Relaxed structures: In(101) on Mo2N(100) (anti-anatase structure)

The metal film is strained to fit the substrate, and the learned potential PET-MAD placed it. DFT then relaxed the substrate's upper half and the film's two nearest planes, with the rest of the film rigid.

The strained film alone (28 In atoms), relaxed in r2SCAN+rVV10:
28
Lattice="-8.4955 0 0 -4.2477 -7.9034 0 0 0 28.176" pbc="T T F"
In -8.663 -7.073 14.649
In -2.612 -4.823 14.627
In -5.63 -5.976 14.709
In -8.072 -3.727 14.68
In -5.048 -2.573 14.664
In -1.998 -1.437 14.688
In -7.456 -0.277 14.69
In -6.902 -7.504 17.342
In -3.868 -6.352 17.337
In -9.335 -5.252 17.302
In -6.298 -4.105 17.309
In -3.249 -3 17.304
In -8.713 -1.856 17.309
In -5.676 -0.732 17.309
In -5.067 -7.814 19.884
In -10.528 -6.684 19.884
In -7.494 -5.555 19.884
In -4.46 -4.426 19.884
In -9.921 -3.297 19.884
In -6.887 -2.168 19.884
In -3.853 -1.039 19.884
In -8.649 -7.244 22.583
In -5.615 -6.114 22.583
In -11.076 -4.985 22.583
In -8.042 -3.856 22.583
In -5.008 -2.727 22.583
In -1.974 -1.598 22.583
In -7.435 -0.469 22.583

The substrate's slab alone (32 Mo and 16 N atoms), relaxed in r2SCAN+rVV10:
48
Lattice="-8.4955 0 0 -4.2477 -7.9034 0 0 0 28.176" pbc="T T F"
N -10.62 -5.799 5.5
N -6.372 -5.799 5.5
N -8.495 -0.123 5.5
N -4.247 -0.123 5.5
Mo -10.618 -7.889 5.732
Mo -6.37 -7.889 5.732
Mo -8.495 -5.934 5.732
Mo -4.248 -5.934 5.732
Mo -6.371 -3.764 5.71
Mo -2.123 -3.764 5.71
Mo -8.494 -2.157 5.711
Mo -4.247 -2.157 5.711
Mo -8.495 -7.793 7.729
Mo -4.248 -7.793 7.729
Mo -10.619 -6.038 7.729
Mo -6.372 -6.038 7.729
Mo -8.495 -4.062 7.729
Mo -4.248 -4.062 7.729
N -6.372 -3.952 7.729
N -2.124 -3.952 7.729
N -8.495 -1.976 7.729
N -4.248 -1.976 7.729
Mo -6.372 -1.866 7.729
Mo -2.124 -1.866 7.729
Mo -6.382 -0.204 9.85
Mo -2.134 -0.204 9.85
N -8.515 -7.88 9.886
N -4.267 -7.88 9.886
N -10.6 -5.955 9.882
N -6.352 -5.955 9.883
Mo -8.485 -5.728 9.853
Mo -4.237 -5.728 9.853
Mo -6.373 -3.861 9.921
Mo -2.126 -3.861 9.921
Mo -8.493 -2.07 9.919
Mo -4.245 -2.07 9.919
Mo -8.494 -7.699 11.886
Mo -4.246 -7.699 11.886
Mo -10.621 -6.113 11.88
Mo -6.374 -6.113 11.88
Mo -8.493 -3.939 11.903
Mo -4.245 -3.939 11.903
Mo -6.374 -1.979 11.903
Mo -2.126 -1.979 11.903
N -10.616 -4.077 12.133
N -6.368 -4.077 12.133
N -8.499 -1.837 12.127
N -4.251 -1.837 12.127

The strained film alone (28 In atoms), relaxed in r2SCAN+rVV10:
28
Lattice="-8.4955 0 0 -4.2477 -7.9034 0 0 0 28.176" pbc="T T F"
In -9.54 -6.881 14.352
In -6.506 -5.752 14.352
In -3.471 -4.623 14.352
In -8.933 -3.494 14.352
In -5.899 -2.365 14.352
In -2.865 -1.236 14.352
In -8.326 -0.107 14.352
In -7.747 -7.437 16.995
In -4.713 -6.308 16.995
In -10.174 -5.179 16.995
In -7.14 -4.05 16.995
In -4.106 -2.921 16.995
In -1.072 -1.792 16.995
In -6.534 -0.663 16.995
In -11.304 -6.793 19.557
In -8.27 -5.664 19.557
In -5.235 -4.534 19.557
In -2.201 -3.405 19.557
In -7.663 -2.276 19.557
In -4.629 -1.147 19.557
In -1.594 -0.018 19.557
In -9.424 -7.352 22.256
In -6.39 -6.223 22.256
In -3.356 -5.094 22.256
In -8.817 -3.965 22.256
In -5.783 -2.836 22.256
In -2.749 -1.706 22.256
In -8.211 -0.577 22.256
